Relaxed surfaces of NaLi6Sn2 (Pnnm)

Miller indices refer to the conventional cell with roughly a = 8.3 Å, b = 8.6 Å, c = 4.8 Å. A slab's termination, or an adsorbate's site, needn't be the most stable one. Unless it was free, the lattice is the bulk crystal's, which may come from another functional.

A (010) slab (48 Li, 8 Na and 16 Sn atoms), relaxed in r2SCAN+rVV10:
72
Lattice="8.2627 0 0 0 9.4666 0 0 0 31.9556" pbc="T T F"
Na 0.088 0 7.391
Li 5.802 4.733 8.197
Li 5.453 0 8.38
Li 1.367 2.6 8.412
Li 1.367 6.867 8.412
Li 4.167 2.415 8.749
Li 4.167 7.051 8.749
Sn 6.898 2.311 9.447
Sn 6.898 7.155 9.447
Sn 2.745 0 9.454
Sn 2.85 4.733 9.627
Li 0.029 4.733 9.704
Li 0.061 0 10.231
Li 5.658 0 10.923
Li 5.64 4.733 10.858
Li 1.245 2.423 11.03
Li 1.245 7.044 11.03
Na 4.108 2.354 11.595
Na 4.108 7.113 11.595
Li 6.927 2.335 12.427
Li 6.927 7.132 12.427
Li 2.632 0 12.527
Li 2.721 4.733 12.582
Li 8.237 4.733 12.96
Li 8.207 0 13.264
Sn 5.455 0 13.778
Sn 5.513 4.733 13.768
Sn 1.347 2.367 13.898
Sn 1.347 7.099 13.898
Li 4.088 2.375 14.456
Li 4.088 7.092 14.456
Li 6.788 2.345 15.131
Li 6.788 7.121 15.131
Li 2.811 0 15.261
Li 2.85 4.733 15.283
Na 8.251 4.733 15.849
Na 0.012 0 16.106
Li 5.412 0 16.673
Li 5.452 4.733 16.695
Li 1.475 2.388 16.824
Li 1.475 7.079 16.824
Li 4.175 2.358 17.499
Li 4.175 7.108 17.499
Sn 6.915 2.366 18.057
Sn 6.915 7.1 18.057
Sn 2.75 0 18.188
Sn 2.807 4.733 18.178
Li 0.056 4.733 18.692
Li 0.026 0 18.995
Li 5.541 0 19.374
Li 5.631 4.733 19.429
Li 1.336 2.398 19.529
Li 1.336 7.068 19.529
Na 4.154 2.38 20.361
Na 4.154 7.087 20.361
Li 7.018 2.311 20.926
Li 7.018 7.156 20.926
Li 2.605 4.733 21.033
Li 2.623 0 21.097
Li 8.202 4.733 21.725
Sn 5.413 0 22.329
Li 8.234 0 22.252
Sn 1.365 2.422 22.508
Sn 5.517 4.733 22.501
Sn 1.365 7.045 22.508
Li 4.096 2.318 23.207
Li 4.096 7.149 23.207
Li 6.896 2.134 23.544
Li 6.896 7.333 23.544
Li 2.81 4.733 23.576
Li 2.461 0 23.759
Na 8.174 4.733 24.564

A (111) slab (72 Li, 12 Na and 24 Sn atoms), relaxed in r2SCAN+rVV10 with the first 38 atoms held:
108
Lattice="9.7883 0 0 -4.5777 18.4865 0 0 0 25.9307" pbc="T T F"
Na 7.499 1.857 11.114
Na 5.211 11.1 11.114
Li 1.98 0.535 11.39
Li 0.692 4.977 11.391
Li -0.309 9.778 11.39
Li -1.597 14.221 11.391
Li 7.65 6.766 11.77
Li 5.361 16.01 11.77
Li 5.586 3.906 11.928
Li 3.297 13.149 11.928
Li 4.585 8.42 12.071
Li 2.296 17.663 12.071
Li 0.166 2.432 12.342
Li -2.123 11.675 12.342
Sn 3.278 5.72 12.617
Sn 0.99 14.963 12.617
Sn 4.538 1.127 12.674
Sn 2.249 10.37 12.674
Na 0.316 7.407 12.965
Na -1.972 16.65 12.965
Sn 8.173 4.444 13.257
Sn 7.143 9.094 13.314
Sn 5.884 13.687 13.257
Sn 4.854 18.337 13.314
Li 2.756 3.139 13.588
Li 0.467 12.382 13.588
Li 5.836 6.395 13.86
Li 3.547 15.638 13.86
Li 7.124 1.665 14.002
Li 4.835 10.908 14.002
Li 2.771 8.048 14.161
Li 0.482 17.291 14.161
Li 2.23 0.594 14.54
Li 0.942 5.036 14.541
Li -0.059 9.837 14.54
Li -1.347 14.28 14.541
Na 5.211 3.714 14.817
Na 2.922 12.957 14.817
Na 5.109 18.432 7.313
Li 3.217 3.015 7.819
Li -0.214 17.364 7.828
Li -0.328 4.862 7.972
Li 0.863 11.93 8.035
Li -2.576 13.98 7.951
Li 1.818 8.352 8.081
Li -1.308 9.449 8.114
Li 7.568 2.079 8.22
Li 5.456 11.135 8.223
Li 6.714 6.631 8.414
Li 4.38 15.63 8.436
Li 2.333 0.546 8.892
Sn 5.576 3.948 9.013
Sn 3.299 13.046 9.032
Sn 2.321 17.734 8.983
Na 2.674 5.653 9.078
Sn 4.493 8.49 9.113
Na 0.406 14.739 9.051
Sn 0.664 2.628 9.371
Sn -2.639 16.418 9.391
Sn -1.613 11.842 9.507
Sn -0.362 7.228 9.557
Li 5.091 1.282 9.818
Li 2.689 10.487 9.897
Li 8.058 4.545 10.223
Li 5.792 13.763 10.22
Li 4.827 18.266 10.236
Li 7.024 9.01 10.304
Li 2.709 15.417 10.54
Li 5.044 6.186 10.573
Li 3.229 3.208 10.816
Li -0.038 17.184 10.794
Li 2.231 7.919 10.925
Li 0.928 12.481 10.901
Li -0.295 2.333 15.03
Li -1.598 6.896 15.006
Li -2.596 11.606 15.114
Li -3.906 16.117 15.136
Li 5.377 8.629 15.358
Li 3.134 17.884 15.391
Li 3.397 5.804 15.626
Li 4.629 1.051 15.71
Li 2.363 10.269 15.707
Li 1.016 15.035 15.695
Li 7.732 4.328 16.034
Li 5.33 13.533 16.112
Sn 2.246 2.973 16.424
Sn 0.995 7.587 16.374
Sn -1.305 16.883 16.54
Sn -0.031 12.186 16.56
Sn 5.929 6.324 16.818
Na 0.227 0.076 16.88
Sn 7.122 1.769 16.898
Na -2.041 9.162 16.853
Sn 4.845 10.867 16.917
Sn 3.522 15.566 16.948
Li -1.7 14.268 17.038
Li 3.707 8.183 17.516
Li 1.464 17.671 17.494
Li 4.965 3.68 17.708
Li 2.853 12.736 17.711
Li 1.941 5.366 17.816
Li -1.185 6.463 17.849
Li -0.23 2.884 17.895
Li 3.209 0.834 17.98
Li 0.961 9.953 17.959
Li -2.584 11.8 18.111
Li -3.731 15.937 18.103
Na 0.734 14.869 18.618

A (111) slab (36 Li, 6 Na and 12 Sn atoms), relaxed in r2SCAN+rVV10 with the first 21 atoms held:
54
Lattice="9.5224 0 0 2.3528 9.5014 0 0 0 25.6543" pbc="T T F"
Li 7.213 3.9 10.837
Li 2.312 4.083 10.836
Na 9.522 7.726 11.114
Li 4.857 1.868 11.391
Li 9.479 2.05 11.39
Li 4.793 9.052 11.77
Li 7.074 6.361 11.928
Li 2.452 6.475 12.071
Li 7.202 0.746 12.342
Sn 4.758 4.557 12.617
Sn 9.519 4.675 12.674
Na 2.408 2.088 12.965
Sn 7.173 9.001 13.257
Sn 2.412 9.119 13.314
Li 7.138 3.43 13.588
Li 4.718 7.202 13.86
Li 9.619 7.315 14.002
Li 2.377 4.624 14.161
Li 4.86 2.125 14.541
Li 9.482 2.307 14.54
Na 7.17 5.951 14.817
Na 2.354 9.409 7.319
Li 7.385 3.836 7.831
Li 2.129 3.966 7.836
Li 4.794 0.892 7.948
Li 9.326 7.845 8.23
Li 4.888 8.029 8.441
Li 9.553 2.4 8.905
Sn 7.082 6.333 9.044
Sn 2.378 6.516 8.993
Na 4.751 3.943 9.169
Sn 7.151 1.273 9.391
Sn 2.453 1.391 9.418
Li 9.517 5.239 9.823
Li 7.07 8.934 10.208
Li 2.47 9.08 10.228
Li 4.71 6.371 10.565
Li 2.413 0.109 15.031
Li 7.22 0.268 15.05
Li 2.416 7.326 15.384
Li 4.698 4.694 15.615
Li 9.639 4.765 15.693
Li 7.198 8.523 16.041
Sn 2.375 2.79 16.389
Sn 7.205 2.889 16.439
Sn 4.8 7.265 16.823
Sn 9.574 7.308 16.925
Na 0.074 0.22 16.966
Li 2.444 5.573 17.517
Li 7.153 5.705 17.72
Li 2.964 0.401 17.85
Li 4.783 3.186 17.817
Li 6.705 0.457 17.911
Li 9.559 3.364 17.955

A (121) slab (48 Li, 8 Na and 16 Sn atoms), relaxed in r2SCAN+rVV10 with the first 26 atoms held:
72
Lattice="9.5224 0 0 4.7055 11.8693 0 0 0 26.6788" pbc="T T F"
Li 9.49 4.173 11.385
Li 7.146 10.082 11.412
Li 4.857 0.532 11.775
Li 9.479 0.706 11.831
Li 7.213 2.636 11.883
Li 2.312 2.81 11.939
Li 4.729 5.129 12.302
Li 11.907 11.039 12.329
Li 7.071 7.672 12.82
Sn 9.526 9.57 12.809
Sn 4.764 9.664 12.9
Li 11.971 7.736 12.991
Na 2.408 0.25 13.339
Na 9.522 6.185 13.339
Li 7.074 4.634 13.688
Sn 4.758 2.705 13.779
Sn 9.519 2.8 13.87
Li 2.452 4.697 13.859
Li 7.138 1.331 14.35
Li 4.793 7.24 14.376
Li 7.21 9.559 14.74
Li 11.832 9.733 14.796
Li 9.566 11.663 14.848
Li 14.187 11.837 14.904
Li 2.377 2.287 15.267
Li 9.554 8.196 15.293
Na 4.975 11.804 7.31
Li 11.941 7.088 7.756
Li 11.803 10.196 7.82
Sn 9.568 8.448 8.088
Sn 4.745 8.61 8.113
Li 4.766 0.561 8.219
Li 7.117 7.201 8.448
Li 7.24 10.023 8.416
Li 2.29 3.389 8.944
Li 7.264 3.377 8.933
Li 9.541 5.745 8.997
Li 4.708 5.883 9.089
Li 9.556 1.896 9.587
Sn 7.167 0.605 9.724
Sn 2.446 0.67 9.827
Li 9.568 10.517 10.029
Li 4.739 10.686 10.031
Na 4.777 2.976 10.416
Na 11.922 8.816 10.366
Sn 2.344 5.608 10.685
Sn 7.11 5.509 10.759
Li 9.128 7.648 10.781
Li 5.126 7.733 10.865
Li 4.643 4.756 15.733
Li 9.701 4.755 15.867
Sn 11.931 6.88 15.879
Sn 7.164 6.735 16.015
Na 7.179 3.443 16.374
Na 4.766 9.381 16.421
Li 4.747 1.853 16.528
Li 9.592 1.879 16.596
Sn 7.091 11.696 16.734
Sn 11.916 11.828 16.862
Li 2.419 4.654 17.505
Li 7.594 9.083 17.568
Li 11.453 9.159 17.566
Li 4.708 6.467 17.696
Li 9.638 6.45 17.753
Li 9.477 11.789 18.285
Li 0.064 0.137 18.492
Li 2.454 2.034 18.459
Sn 4.788 3.738 18.573
Sn 9.577 3.699 18.663
Li 7.178 5.202 18.831
Li 7.133 2.062 18.938
Na 2.441 4.58 20.536

A (120) slab (72 Li, 12 Na and 24 Sn atoms), relaxed in r2SCAN+rVV10 with the first 42 atoms held:
108
Lattice="9.4666 0 0 0 18.6144 0 0 0 26.2294" pbc="T T F"
Na 0 7.335 11.213
Na 4.733 7.335 11.213
Li 2.367 15.154 11.246
Li 7.1 15.154 11.246
Li 2.367 18.131 11.18
Li 7.1 18.131 11.18
Li 2.367 11.651 11.784
Li 7.1 11.651 11.784
Sn 0 13.219 11.777
Sn 4.733 13.219 11.777
Li 0 10.173 11.879
Li 4.733 10.173 11.879
Sn 2.367 5.179 12.434
Sn 7.1 5.179 12.434
Li 0 15.929 12.51
Li 4.733 15.929 12.51
Li 2.367 8.233 12.668
Li 7.1 8.233 12.668
Li 0 3.402 13.01
Li 4.733 3.402 13.01
Na 2.367 1.696 13.115
Na 7.1 1.696 13.115
Li 0 18.604 13.22
Li 4.733 18.604 13.22
Li 2.367 13.773 13.561
Li 7.1 13.773 13.561
Li 0 6.077 13.72
Li 4.733 6.077 13.72
Sn 2.367 16.827 13.795
Sn 7.1 16.827 13.795
Li 2.367 10.355 14.445
Li 7.1 10.355 14.445
Li 0 11.834 14.35
Li 4.733 11.834 14.35
Sn 0 8.787 14.452
Sn 4.733 8.787 14.452
Li 2.367 3.875 15.05
Li 7.1 3.875 15.05
Li 2.367 6.852 14.983
Li 7.1 6.852 14.983
Na 0 14.671 15.016
Na 4.733 14.671 15.016
Na 0 16.602 6.69
Li 2.366 4.965 6.93
Li 7.101 4.965 6.93
Li 2.366 7.758 7.521
Li 7.101 7.758 7.521
Sn 4.733 5.946 8.033
Sn 0 5.964 8.026
Li 4.733 3.165 8.322
Li 0 3.213 8.354
Li 0 8.638 8.709
Li 4.733 8.624 8.711
Li 2.243 0.707 8.829
Li 7.224 0.707 8.829
Sn 2.32 16.433 8.764
Sn 7.147 16.433 8.764
Li 4.733 17.849 8.824
Na 2.39 13.105 8.999
Na 7.076 13.105 8.999
Li 4.733 15.127 9.543
Li 0 11.229 9.639
Li 4.733 11.205 9.648
Li 0 14.982 9.565
Li 0 17.698 9.612
Li 2.366 6.218 9.724
Li 7.101 6.218 9.724
Sn 2.366 9.571 9.939
Sn 7.101 9.571 9.939
Li 2.384 3.136 10.48
Li 7.082 3.136 10.48
Sn 4.733 1.481 10.57
Sn 0 1.584 10.645
Li 0 4.601 10.692
Li 4.733 4.605 10.681
Li 0 17.401 15.548
Li 4.733 17.405 15.538
Sn 4.733 1.808 15.585
Li 2.349 0.256 15.75
Li 7.118 0.256 15.75
Sn 0 1.91 15.659
Sn 2.367 12.435 16.291
Sn 7.099 12.435 16.291
Li 2.367 15.788 16.506
Li 7.099 15.788 16.506
Li 4.733 4.308 16.617
Li 0 10.801 16.582
Li 4.733 10.777 16.59
Li 0 6.879 16.686
Li 4.733 7.025 16.664
Na 2.343 8.901 17.231
Na 7.124 8.901 17.231
Li 2.49 2.685 17.401
Li 6.976 2.685 17.401
Li 0 4.158 17.406
Sn 2.413 5.573 17.466
Sn 7.053 5.573 17.466
Li 0 13.382 17.518
Li 4.733 13.368 17.52
Li 0 0.227 17.908
Li 4.733 0.179 17.875
Sn 4.733 16.043 18.204
Sn 0 16.06 18.197
Li 2.367 14.248 18.708
Li 7.099 14.248 18.708
Li 2.367 17.041 19.299
Li 7.099 17.041 19.299
Na 4.733 5.404 19.539

A (210) slab (36 Li, 6 Na and 12 Sn atoms), relaxed in r2SCAN+rVV10 with the first 20 atoms held:
54
Lattice="4.7333 0 0 0 19.0237 0 0 0 25.7681" pbc="T T F"
Li 0 1.718 10.915
Li 2.367 11.152 11.131
Na 2.367 16.959 11.289
Li 2.367 3.743 11.448
Li 0 13.177 11.663
Li 0 6.099 11.899
Li 2.367 8.658 12.155
Li 0 18.388 12.229
Li 2.367 14.417 12.474
Sn 2.367 1.131 12.834
Sn 0 10.525 12.891
Na 0 3.589 13.15
Sn 0 15.676 13.409
Sn 2.367 6.046 13.466
Li 2.367 11.784 13.826
Li 0 7.814 14.071
Li 2.367 17.543 14.145
Li 0 1.079 14.401
Li 0 13.024 14.637
Li 2.367 3.434 14.853
Na 2.367 5.804 7.453
Li 2.367 18.783 7.455
Li 2.367 11.389 7.891
Li 0 1.825 8.149
Li 0 14.192 8.153
Li 2.367 16.279 8.509
Li 0 7.31 8.689
Li 2.367 3.185 8.937
Sn 0 18.145 8.947
Sn 2.367 8.844 9.164
Sn 0 4.433 9.5
Na 0 11.193 9.487
Sn 2.367 13.698 9.665
Li 2.367 0.402 10.091
Li 2.367 6.251 10.354
Li 0 15.544 10.421
Li 0 8.793 10.829
Na 2.367 9.129 14.988
Li 0 5.498 15.253
Li 2.367 15.004 15.303
Li 0 17.242 15.637
Li 0 10.561 15.74
Li 2.367 0.977 15.9
Li 2.367 6.496 16.374
Sn 0 2.907 16.596
Sn 2.367 12.294 16.63
Sn 0 8 17.005
Sn 2.367 17.434 17.053
Na 0 14.902 17.606
Li 0 0.163 17.722
Li 2.367 9.431 17.876
Li 2.367 2.821 18.029
Li 0 5.365 18.104
Li 0 11.499 18.138

A (121) slab (48 Li, 8 Na and 16 Sn atoms), relaxed in r2SCAN+rVV10 with the first 26 atoms held:
72
Lattice="9.5224 0 0 4.7055 11.8693 0 0 0 26.3307" pbc="T T F"
Li 2.44 4.398 11.412
Li 9.49 10.358 11.385
Li 4.857 6.717 11.775
Li 9.479 6.891 11.831
Li 7.213 8.821 11.883
Li 11.835 8.994 11.939
Li 7.202 5.354 12.329
Li 4.729 11.314 12.302
Li 2.365 1.988 12.82
Sn 4.82 3.885 12.809
Sn 9.581 3.98 12.9
Li 7.266 2.051 12.991
Na 4.817 0.5 13.339
Na 11.931 6.435 13.339
Li 7.074 10.818 13.688
Sn 4.758 8.89 13.779
Sn 9.519 8.984 13.87
Li 11.974 10.882 13.859
Li 9.61 1.555 14.376
Li 7.138 7.515 14.35
Li 2.505 3.875 14.74
Li 7.126 4.048 14.796
Li 4.86 5.978 14.848
Li 9.482 6.152 14.904
Li 4.849 2.512 15.293
Li 11.899 8.472 15.267
Na 2.398 2.16 6.056
Na 9.683 6.154 7.329
Li 7.198 1.429 7.843
Li 7.05 4.508 7.759
Sn 4.785 2.824 8.016
Sn 9.578 2.947 8.026
Li 4.764 6.72 8.224
Li 2.521 4.502 8.32
Li 4.741 0.115 8.949
Li 9.599 0.233 9.01
Li 2.405 1.86 9.038
Li 7.271 9.563 8.969
Li 11.788 9.605 8.959
Li 9.553 8.076 9.591
Sn 7.167 6.779 9.715
Sn 11.964 6.88 9.847
Li 4.815 4.8 10.032
Li 9.586 4.963 10.033
Na 7.212 3.199 10.317
Na 4.764 9.178 10.403
Sn 11.877 11.808 10.684
Li 4.605 1.93 10.793
Sn 7.109 11.673 10.827
Li 9.776 2.003 10.905
Li 4.506 10.922 15.748
Sn 7.23 1.177 15.928
Li 9.907 10.889 15.886
Sn 2.458 1.053 16.013
Na 7.197 9.685 16.316
Na 9.573 3.717 16.388
Li 4.786 7.992 16.522
Li 9.56 8.009 16.601
Sn 11.906 6.029 16.748
Sn 7.205 6.129 16.86
Li 9.62 0.849 17.645
Li 2.859 3.417 17.577
Li 6.767 3.456 17.6
Li 4.818 0.813 17.676
Li 11.937 11.21 18.096
Li 4.76 6.076 18.29
Li 11.964 8.347 18.402
Li 9.597 6.266 18.494
Sn 4.827 9.96 18.483
Sn 9.527 9.924 18.588
Li 7.136 8.257 18.883
Li 7.169 11.399 18.905

A (120) slab (36 Li, 6 Na and 12 Sn atoms), relaxed in r2SCAN+rVV10 with the first 21 atoms held:
54
Lattice="4.7333 0 0 0 18.6144 0 0 0 26.1961" pbc="T T F"
Na 0 7.335 11.213
Li 2.367 15.154 11.246
Li 2.367 18.131 11.18
Li 2.367 11.651 11.784
Sn 0 13.219 11.777
Li 0 10.173 11.879
Sn 2.367 5.179 12.434
Li 0 15.929 12.51
Li 2.367 8.233 12.668
Li 0 3.402 13.01
Na 2.367 1.696 13.115
Li 0 18.604 13.22
Li 2.367 13.773 13.561
Li 0 6.077 13.72
Sn 2.367 16.827 13.795
Li 2.367 10.355 14.445
Li 0 11.834 14.35
Sn 0 8.787 14.452
Li 2.367 3.875 15.05
Li 2.367 6.852 14.983
Na 0 14.671 15.016
Na 0 16.444 6.689
Li 2.367 4.945 6.961
Li 2.367 7.741 7.53
Sn 0 5.938 8.035
Li 0 3.177 8.346
Li 0 8.62 8.709
Sn 2.367 16.379 8.708
Li 2.367 0.666 8.804
Na 2.367 13.064 9.014
Li 0 17.709 9.471
Li 0 11.204 9.647
Li 0 14.988 9.555
Li 2.367 6.232 9.733
Sn 2.367 9.561 9.939
Li 2.367 3.127 10.48
Sn 0 1.55 10.623
Li 0 4.589 10.694
Li 0 17.395 15.543
Sn 0 1.894 15.64
Li 2.367 0.257 15.727
Sn 2.367 12.431 16.29
Li 2.367 15.797 16.512
Li 0 10.796 16.59
Li 0 6.882 16.665
Na 2.367 8.897 17.189
Li 2.367 2.611 17.365
Li 0 4.139 17.362
Sn 2.367 5.518 17.41
Li 0 13.382 17.513
Li 0 0.198 17.894
Sn 0 16.055 18.199
Li 2.367 14.243 18.706
Li 2.367 17.029 19.325

A (110) slab (24 Li, 4 Na and 8 Sn atoms), relaxed in r2SCAN+rVV10 with the first 14 atoms held:
36
Lattice="4.7333 0 0 0 11.9029 0 0 0 26.7151" pbc="T T F"
Li 2.367 1.829 11.437
Li 0 7.729 11.384
Li 2.367 5.35 11.692
Li 0 3.26 11.82
Sn 2.367 8.169 12.889
Li 0 10.037 12.912
Na 0 5.736 13.358
Na 2.367 11.687 13.358
Li 0 1.435 13.803
Sn 2.367 3.303 13.826
Li 0 8.211 14.895
Li 2.367 6.121 15.023
Li 0 3.743 15.331
Li 2.367 9.643 15.278
Na 0 10.28 6.182
Li 0 7.489 8.034
Sn 2.367 9.301 7.966
Li 2.367 5.03 8.47
Li 2.367 0.102 9.015
Li 0 2.63 9.203
Li 0 10.138 9.206
Sn 0 5.351 9.891
Li 2.367 7.356 9.938
Li 2.367 10.142 10.845
Sn 0 0.37 10.922
Sn 0 11.118 15.83
Li 2.367 1.383 15.897
Li 2.367 4.268 16.766
Sn 0 6.139 17.03
Li 2.367 7.449 17.251
Li 0 8.976 17.605
Li 2.367 11.287 17.618
Li 0 0.829 18.143
Li 0 3.62 18.39
Sn 2.367 2.141 18.625
Na 2.367 5.358 19.468

A (111) slab (36 Li, 6 Na and 12 Sn atoms), relaxed in r2SCAN+rVV10 with the first 20 atoms held:
54
Lattice="9.5224 0 0 2.3528 9.5014 0 0 0 25.9297" pbc="T T F"
Li 2.507 0.35 11.114
Li 7.129 0.532 11.113
Na 4.817 4.175 11.39
Li 2.505 7.819 11.668
Li 7.126 8.001 11.667
Li 9.61 5.501 12.046
Li 2.368 2.81 12.205
Li 7.269 2.924 12.348
Li 4.849 6.696 12.619
Sn 9.575 1.007 12.894
Sn 4.814 1.125 12.95
Na 9.578 8.038 13.242
Sn 2.467 5.45 13.533
Sn 7.229 5.569 13.59
Li 4.785 9.38 13.865
Li 9.535 3.651 14.136
Li 4.913 3.765 14.279
Li 7.193 1.074 14.438
Li 2.507 8.076 14.817
Li 7.129 8.258 14.816
Li 4.804 2.303 7.563
Na 7.168 5.951 7.569
Li 2.596 0.172 8.139
Li 7.074 0.229 8.125
Li 2.448 6.887 8.247
Li 9.729 4.414 8.571
Li 4.614 4.695 8.705
Sn 7.108 2.936 9.078
Sn 2.493 2.801 9.156
Li 7.213 8.48 9.204
Na 9.593 0.386 9.5
Sn 4.798 7.284 9.732
Sn 9.609 7.287 9.708
Li 4.816 1.695 10.228
Li 2.32 5.372 10.47
Li 7.288 5.519 10.479
Li 9.527 2.819 10.741
Na 2.474 2.477 15.081
Li 4.898 6.233 15.326
Li 9.521 6.083 15.362
Li 9.575 1.008 15.885
Li 4.881 1.182 15.91
Li 7.189 4.416 16.098
Li 2.444 5.205 16.536
Sn 4.814 8.831 16.649
Sn 9.55 8.753 16.588
Sn 9.664 3.549 16.994
Sn 4.755 3.689 17.187
Li 7.239 1.963 17.665
Li 2.425 1.998 17.958
Li 2.409 8.741 18.021
Li 5.008 6.36 18.101
Li 7.183 9.117 18.068
Na 9.13 6.215 18.461
